Relaxed crystal structures

Nb5Se2 (I4/mmm), relaxed in r2SCAN+rVV10:
{"group": "I4/mmm", "cell": {"a": 3.36, "c": 23.393}, "sites": [["Nb", "2a", 0, 0, 0], ["Nb", "4e", 0, 0, 0.1403], ["Nb", "4e", 0, 0, 0.4312], ["Se", "4e", 0, 0, 0.3094]]}

La4Ir2I3 (P-3m1), relaxed in r2SCAN+rVV10:
{"group": "P-3m1", "cell": {"a": 4.229, "c": 19.241}, "sites": [["La", "2c", 0, 0, 0.2958], ["La", "2d", "1/3", "2/3", 0.1334], ["Ir", "2d", "1/3", "2/3", 0.7903], ["I", "1a", 0, 0, 0], ["I", "2d", "1/3", "2/3", 0.4116]]}

PrBeN (Cmcm), relaxed in r2SCAN+rVV10:
{"group": "Cmcm", "cell": {"a": 3.686, "b": 13.583, "c": 3.749}, "sites": [["Pr", "4c", 0, 0.1546, 0.25], ["Be", "4c", 0, 0.4513, 0.25], ["N", "4c", 0, 0.3355, 0.25]]}
